Relaxed surfaces of InAl6Cu7O14 (R-3)

Miller indices refer to the conventional cell with roughly a = 7.7 Å, c = 17.0 Å. A slab's termination, or an adsorbate's site, needn't be the most stable one. Unless it was free, the lattice is the bulk crystal's, which may come from another functional.

A (12-32) slab (30 Al, 35 Cu, 5 In and 70 O atoms), relaxed in r2SCAN:
140
Lattice="10.5496 0 0 -4.2083 11.4227 0 0 0 25.2394" pbc="T T F"
O 4.9 2.641 7.172
O 7.779 4.604 7.194
O -0.573 6.184 7.322
O 4.216 9.439 7.31
O 2.586 1.176 7.378
O 1.857 7.744 7.435
O -3.972 11.014 7.397
In 5.773 4.462 7.628
Cu -0.558 11.133 7.715
Cu 5.992 1.283 7.798
Cu 8.641 3.08 7.801
Cu 0.388 4.661 7.827
Cu 5.273 7.991 7.827
Al 3.248 2.785 7.902
Cu 2.764 6.225 7.875
Al 8.25 6.205 7.917
Al 0.083 7.75 7.885
Al 2.508 9.388 7.888
Cu -2.945 9.545 7.871
Al 4.84 11.029 7.932
Al 0.88 1.194 7.953
O 0.54 9.644 7.972
O 1.371 3.097 8.25
O 9.519 1.484 8.261
O 3.683 4.672 8.258
O 6.334 6.51 8.257
O -1.877 8.057 8.278
O 2.917 11.305 8.283
O 3.462 2.652 9.721
O 8.297 5.929 9.745
O 0.083 7.466 9.71
O 2.727 9.256 9.714
O 1.036 1.033 9.781
O 5.884 4.299 9.781
O 4.986 10.836 9.756
Al 9.717 1.182 10.187
Al 1.624 2.833 10.166
Cu -1.243 4.442 10.168
Al 4.021 4.438 10.17
Cu 1.15 6.045 10.23
Al 6.436 6.075 10.18
Al -1.734 7.698 10.217
Cu 3.637 7.722 10.219
Cu 5.989 9.326 10.236
In 0.653 9.464 10.155
Al 3.166 11.022 10.243
Cu 4.531 1.267 10.295
Cu 6.89 2.825 10.263
Cu -2.256 10.951 10.309
O -0.238 2.951 10.537
O 7.904 1.349 10.741
O 2.177 4.589 10.704
O 4.585 6.2 10.667
O 6.993 7.827 10.709
O -1.331 9.459 10.824
O 1.384 11.298 10.838
O 9.883 0.682 12.045
O 2.025 2.495 12.015
O 4.278 4.093 12.047
O 6.686 5.715 12.075
O -1.449 7.355 12.085
O 3.354 10.609 12.138
O 0.943 9.013 12.257
Al 4.821 5.848 12.539
Cu 2.936 0.99 12.605
In 0 2.6 12.62
Cu 5.275 2.6 12.62
Cu 7.614 4.21 12.635
Al 2.464 4.26 12.589
Cu -0.396 5.928 12.63
Al 7.26 7.493 12.568
Cu 4.378 9.115 12.589
Cu -3.812 10.695 12.609
Al 8.086 0.939 12.65
Cu 1.964 7.508 12.65
Al -0.919 9.129 12.672
Al 1.52 10.775 12.7
O 5.398 7.61 12.982
O 2.988 6.013 13.101
O 6.271 1.107 13.192
O 8.525 2.705 13.224
O 0.667 4.518 13.195
O -2.76 9.267 13.155
O -0.344 10.908 13.165
O 4.958 5.324 14.401
O 7.672 7.163 14.416
O 8.372 0.611 14.536
O 2.645 3.851 14.498
O -0.651 8.795 14.531
O 1.756 10.423 14.573
O 0.238 2.249 14.702
Cu 6.018 3.933 14.944
Cu -1.952 5.671 14.93
Cu 3.66 2.375 14.976
Al 3.175 5.6 14.996
Cu 0.352 7.297 15.003
Al -2.474 8.924 15.022
Cu 2.704 8.901 15.02
Cu 5.191 10.577 15.01
Cu 1.243 0.758 15.071
Al 6.529 0.762 15.07
Al 8.925 2.367 15.073
Al 0.832 4.018 15.053
In 5.689 7.159 15.085
Al -0.094 10.548 15.059
O 4.666 0.901 15.458
O 7.087 2.548 15.519
O -1.036 4.167 15.458
O 1.355 5.787 15.484
O 3.614 7.367 15.525
O 6.258 9.157 15.529
O -1.955 10.693 15.494
O 6.867 0.528 16.981
O 9.179 2.103 16.99
O 1.031 3.715 16.979
O 3.424 5.318 16.956
O -2.331 8.566 16.961
O 0.008 10.113 16.983
Al 7.302 2.415 17.337
Al -0.88 4.006 17.286
Al 1.502 5.593 17.307
O 5.801 6.979 17.267
Al -1.909 10.418 17.322
Cu 10.161 0.539 17.412
Cu 1.909 2.12 17.438
Cu 4.557 3.917 17.441
Cu -1.263 7.077 17.369
Al 3.834 7.234 17.352
Cu 1.068 8.631 17.412
Al 6.258 8.873 17.355
Cu 3.578 10.398 17.365
Cu 6.9 5.489 17.524
In 4.777 0.738 17.612
O -0.236 5.608 17.842
O 4.484 8.879 17.804
O 7.964 4.024 17.862
O 2.126 7.184 17.93
O -3.636 10.439 17.918
O 2.77 0.596 18.046
O 5.649 2.559 18.067
